Relaxed structures: amorphous Si61Al31Ti8 oxide

A learned potential made each cell by melting and quenching, and DFT then relaxed it at 0 K.

A cell of the glass, with its volume free (Al10O63Si21Ti3), relaxed in r2SCAN+rVV10:
97
Lattice="10.875 0 0 0 10.875 0 0 0 10.875" pbc="T T T"
Al 8.289 2.615 0.594
O 2.467 9.572 0.618
O 9.242 4.021 0.696
O 0.324 0.524 0.803
O 9.296 9.453 0.815
O 4.352 3.074 0.883
O 8.887 6.677 0.928
Si 2.873 2.388 1.025
Si 4.282 6.292 0.979
O 6.626 3.07 1.061
Si 1.486 5.105 1.056
O 8.679 1.091 1.308
O 1.787 3.518 1.344
O 4.567 7.851 1.276
O 7.071 8.613 1.408
Si 9.86 0.034 1.51
O 2.765 5.968 1.509
Si 9.436 5.292 1.65
Si 8.611 8.11 1.586
O 0.165 5.516 1.886
O 5.355 5.5 1.862
Al 3.267 10.238 1.972
O 5.01 10.232 1.975
Si 5.591 8.751 2.135
Al 5.535 3.855 2.182
O 2.984 1.25 2.282
O 8.586 5.101 3.017
O 10.203 10.479 3.01
O 9.18 8.071 3.079
O 2.731 9.539 3.485
O 5.684 8.262 3.682
O 5.651 3.471 3.839
Si 2.963 1.676 3.934
O 3.12 3.288 3.987
Si 9.867 9.223 3.985
O 1.552 1.15 4.454
Si 8.682 4.744 4.615
O 8.611 3.125 4.744
O 4.157 1.046 4.76
Si 4.445 3.817 4.842
O 0.31 8.741 4.759
O 4.215 5.409 5.044
Ti 2.113 8.954 5.01
O 8.734 9.696 5.036
O 9.942 5.507 5.245
Si 5.301 8.371 5.248
O 0.479 3.301 5.352
O 7.387 5.256 5.477
O 3.703 7.785 5.532
Si 0.75 1.767 5.728
O 10.341 0.741 5.773
O 1.731 6.217 5.802
O 5.356 9.809 5.883
Al 0.507 4.929 5.966
Si 3.312 6.241 6.075
O 6.131 7.384 6.147
Al 4.129 0.081 6.198
Al 8.401 2.341 6.224
O 2.568 10.122 6.241
Si 9.312 10.483 6.33
O 4.443 3.282 6.353
Si 7.111 6.255 6.713
O 8.167 0.591 6.905
O 8.473 7.007 7.142
O 1.375 1.832 7.213
O 7.03 2.592 7.335
O 9.861 9.343 7.33
Al 5.355 2.613 7.603
O 9.477 2.684 7.644
O 0.786 4.621 7.745
O 3.494 5.905 7.686
O 4.765 0.885 7.752
O 6.345 5.569 7.946
Si 9.445 7.924 8.012
Al 0.306 2.932 8.113
O 10.758 7.067 8.368
Al 8.223 1.667 8.491
Al 4.86 5.346 8.773
Ti 1.427 6.25 8.783
Si 5.004 0.006 9.171
O 5.111 3.494 9.203
O 3.798 9.857 9.24
O 6.402 10.085 9.247
O 8.917 0.277 9.421
O 2.142 7.857 9.385
O 8.613 8.33 9.358
O 1.223 10.441 9.401
O 0.194 2.19 9.677
O 7.38 2.334 9.92
Si 2.38 9.375 9.903
Ti 8.015 9.836 10.068
Si 0.987 0.936 10.248
O 5.136 1.127 10.337
O 1.274 5.34 10.322
O 4.414 5.961 10.291
Si 5.734 2.626 10.542
O 2.495 1.509 10.625

A cell of the glass, with its volume free (Al12O66Si22Ti2), relaxed in r2SCAN+rVV10:
102
Lattice="11.3955 0 0 0 11.3955 0 0 0 11.3955" pbc="T T T"
O 9.741 10.781 0.18
O 5.858 7.153 0.706
Al 10.439 9.205 0.664
Al 7.72 10.205 0.73
Si 1.583 10.757 1.005
Si 5.944 5.569 1.09
Si 8.378 3.936 1.34
O 1.824 0.912 1.389
O 2.918 9.796 1.402
O 0.465 6.13 1.497
O 6.184 9.753 1.464
O 9.92 4.311 1.566
O 7.472 5.244 1.592
O 10.72 1.558 1.696
O 0.173 10.212 1.724
O 9.046 8.956 1.766
O 1.034 3.551 1.876
Si 5.904 8.249 1.883
Al 10.098 0.003 2.089
O 8.26 0.126 2.061
Si 0.81 1.975 2.143
Si 11.368 4.755 2.157
O 4.893 5.248 2.238
O 7.867 2.748 2.318
O 4.421 8.018 2.66
Si 7.494 1.327 2.917
O 6.991 7.781 2.99
Si 3.394 9.306 2.951
O 5.996 0.945 3.157
Si 8.542 8.201 3.179
Al 4.258 6.171 3.537
O 9.322 6.826 3.514
O 2.043 8.803 3.607
O 0.979 1.722 3.756
O 11.206 5.092 3.755
O 4.188 10.373 3.774
O 2.606 6.051 3.911
O 10.245 11.333 3.918
O 8.679 9.279 4.32
Si 9.797 5.573 4.444
Al 1.641 7.329 4.358
Al 5.282 0.084 4.482
O 8.209 1.318 4.458
O 8.835 4.281 4.47
O 5.232 6.361 4.914
Ti 11.384 0.91 4.995
Al 8.622 10.872 4.956
Al 8.862 2.772 5.282
O 6.721 10.719 5.513
O 4.537 1.169 5.551
O 0.623 7.656 5.646
O 10.415 2.188 6.008
O 9.977 6.103 5.962
Al 6.431 6.654 6.005
O 1.1 0.042 6.077
O 6.926 8.22 6.439
O 5.772 3.311 6.521
O 9.493 10.904 6.466
Si 10.974 7.136 6.731
Si 6.227 9.626 6.667
Si 4.668 2.143 6.771
O 4.636 9.668 6.807
O 7.205 5.462 6.913
O 8.314 3.014 6.958
O 3.233 2.813 7.115
O 10.137 8.408 7.321
Si 7.003 3.951 7.351
Si 10.063 9.975 7.639
Si 1.24 0.101 7.7
Al 9.936 2.62 7.804
O 0.345 6.397 7.941
O 5.161 1.337 8.12
O 1.086 1.666 8.177
O 2.652 10.949 8.162
O 10.516 4.12 8.347
O 6.514 10.011 8.309
O 0.037 10.568 8.262
Si 2.313 2.745 8.442
Ti 4.207 10.167 8.611
O 1.711 4.201 8.689
Si 0.324 5.038 8.833
O 6.851 3.826 8.93
O 9.056 10.197 8.949
O 9.714 1.504 9.06
O 3.792 8.787 9.607
Si 7.515 9.969 9.577
Si 4.664 1.419 9.691
O 3.238 2.22 9.677
Al 9.277 0.3 10.113
O 4.569 11.265 10.097
O 0.269 5.492 10.383
Si 6.6 3.531 10.479
O 7.541 11.363 10.508
O 5.729 2.183 10.622
O 7.613 8.93 10.758
Al 2.669 8.903 10.914
O 1.526 10.259 10.877
O 5.734 4.726 11.124
O 8.041 3.386 11.232
O 10.926 7.889 11.161
O 2.084 7.349 11.268
Si 0.618 6.715 11.376

A cell of the glass, with its volume free (Al10O63Si21Ti3), relaxed in r2SCAN+rVV10:
97
Lattice="11.0093 0 0 0 11.0093 0 0 0 11.0093" pbc="T T T"
O 0.492 4.752 0.135
O 9.465 6.518 0.339
Al 4.9 7.601 0.44
O 9.848 9.136 0.438
O 7.28 9.752 0.434
Al 3.523 4.524 0.502
Si 7.088 3.325 0.642
O 1.48 10.898 0.684
O 3.37 8.455 0.95
O 8.669 3.065 0.998
Si 10.787 5.882 1.037
O 4.21 0.305 1.171
O 9.078 0.484 1.24
Si 9.769 1.905 1.196
O 6.268 2.015 1.17
O 3.859 3.023 1.237
Si 8.68 9.936 1.196
O 6.48 4.594 1.441
O 0.74 7.123 1.394
Al 2.915 10.195 1.434
Si 4.733 1.729 1.619
Al 2.387 7.203 1.721
O 5.912 7.187 1.777
O 2.784 5.402 1.898
O 10.353 5.121 2.425
O 10.701 2.101 2.47
Si 6.333 5.821 2.498
O 8.543 9.385 2.715
O 2.635 9.927 3.138
O 4.602 1.732 3.351
O 7.655 5.892 3.389
O 2.909 7.354 3.432
O 5.01 5.471 3.481
Ti 3.259 5.425 3.697
O 6.364 10.673 3.694
O 1.847 1.7 3.839
Si 0.245 1.973 3.973
Si 7.646 9.752 3.984
Ti 10.565 5.058 4.161
Si 2.595 8.785 4.244
Si 3.296 2.203 4.28
O 3.181 3.782 4.498
O 1.136 5.82 4.528
O 10.86 3.362 4.712
O 7.082 8.332 4.687
O 10.599 0.77 4.778
Al 5.704 0.882 4.787
Al 7.902 6.692 4.885
O 9.704 6.595 5.04
O 1.176 8.611 4.965
O 8.56 10.298 5.177
O 6.735 2.185 5.279
O 3.868 8.815 5.279
Al 0.376 7.19 5.514
O 3.891 1.307 5.565
Ti 5.578 8.865 5.842
Si 9.587 0.26 5.931
O 6.857 6.026 6.065
O 5.868 10.611 6.196
O 8.824 1.452 6.686
Si 7.403 2.288 6.759
O 1.736 0.506 6.92
O 10.407 10.351 6.974
Si 3.233 1.076 7.118
O 0.544 6.824 7.153
O 5.903 7.981 7.331
O 7.77 3.738 7.375
Si 6.172 6.325 7.484
O 3.164 2.602 7.66
O 6.355 1.728 7.826
O 4.712 5.718 7.787
Si 0.784 10.505 7.781
O 4.08 0.107 8.038
Al 5.812 0.133 7.964
O 1.53 9.109 8
Si 1.095 7.596 8.438
O 0.858 3.441 8.647
O 7.152 5.847 8.692
Si 7.793 4.359 8.884
O 6.899 10.245 8.874
Si 2.346 3.011 8.986
O 2.353 6.877 9.091
O 0.423 0.138 9.224
Al 3.698 5.855 9.16
O 9.29 4.335 9.404
O 10.906 7.725 9.511
O 8.277 8.157 9.613
O 3.157 4.21 9.759
Al 10.774 3.753 9.929
Si 6.989 9.101 9.96
O 2.306 1.783 10.054
O 6.915 3.589 10.063
O 5.618 8.283 10.077
Si 9.625 7.869 10.442
Si 1.058 0.856 10.512
O 10.818 2.015 10.891
O 4.266 6.028 10.868

A cell of the glass, with its volume free (Al10O63Si21Ti3), relaxed in r2SCAN+rVV10:
97
Lattice="10.683 0 0 0 10.683 0 0 0 10.683" pbc="T T T"
Si 0.072 4.063 0.443
O 6.566 10.041 0.41
O 10.628 8.08 0.527
O 4.748 5.687 0.609
O 3.564 9.208 0.829
O 1.164 0.97 0.943
O 7.515 4.765 0.856
Ti 6.402 6.148 1.002
O 9.649 2.999 1.122
O 8.076 7.903 1.185
O 7.084 2.216 1.346
Al 6.373 0.652 1.533
Si 8.09 3.426 1.618
O 0.699 4.918 1.663
Si 9.596 8.317 1.722
O 9.425 9.931 2.056
Si 4.001 9.612 2.317
O 4.72 0.438 2.375
Al 0.317 1.424 2.351
O 6.479 6.365 2.835
O 5.124 8.527 2.76
O 9.956 7.551 3.041
O 7.084 0.194 3.058
O 8.36 4.003 3.136
Si 1.054 4.494 3.174
Si 8.636 0 3.296
O 0.781 2.904 3.333
O 2.747 9.442 3.334
O 9.494 1.381 3.386
O 2.536 4.841 3.694
Si 5.579 7.34 3.733
O 1.02 0.576 3.847
Al 5.2 1.046 4.149
O 0.002 5.306 4.128
O 4.383 6.526 4.415
O 6.2 2.454 4.491
Al 0.07 7.149 4.515
Si 1.776 9.974 4.498
O 3.671 1.699 4.731
Ti 8.968 4.632 4.694
O 1.803 7.137 4.693
O 8.749 9.842 4.67
Al 0.109 1.96 4.825
Si 2.904 6.001 4.791
O 0.446 9.078 5.031
O 5.242 10.203 4.985
O 6.436 7.811 5.112
O 9.648 3.234 5.386
O 7.107 4.823 5.537
O 9.461 6.772 5.733
Si 6.29 3.328 5.816
Si 9.895 9.894 5.785
O 2.426 10.422 5.901
Si 2.902 1.317 6.062
Si 5.93 9.313 6.092
O 10.212 0.759 6.189
O 1.476 2.189 6.18
O 2.97 5.457 6.317
Al 6.753 6.4 6.301
O 4.87 3.742 6.479
O 7.079 10.112 6.848
O 7.111 2.525 6.937
O 5.007 8.592 7.167
O 9.547 9.177 7.166
Si 4.149 4.935 7.296
O 5.402 6.025 7.416
O 3.71 1.424 7.454
Al 0.293 1.79 7.55
Ti 9.253 7.133 7.568
O 7.37 7.469 7.569
O 8.743 5.384 7.795
O 10.163 3.187 8.053
Al 8.265 10.041 8.093
Al 5.611 7.542 8.433
Si 7.236 2.099 8.498
O 8.364 0.97 8.659
O 10.672 7.22 8.671
Si 9.166 4.18 8.775
O 3.648 4.746 8.79
O 1.042 1.051 8.902
Si 4.257 1.08 8.933
O 5.774 1.643 9.087
O 4.22 10.154 9.173
O 7.799 3.424 9.259
O 4.036 7.548 9.399
O 8.409 9.011 9.467
O 1.817 8.9 9.583
Si 3.39 8.989 9.908
Si 0.882 7.606 9.977
O 3.297 1.675 10.1
O 9.893 4.897 10.063
Al 3.476 5.919 10.07
O 6.412 7.496 10.117
Si 1.664 1.672 10.253
O 1.262 3.248 10.432
O 1.851 6.394 10.407
Si 7.372 8.742 10.634
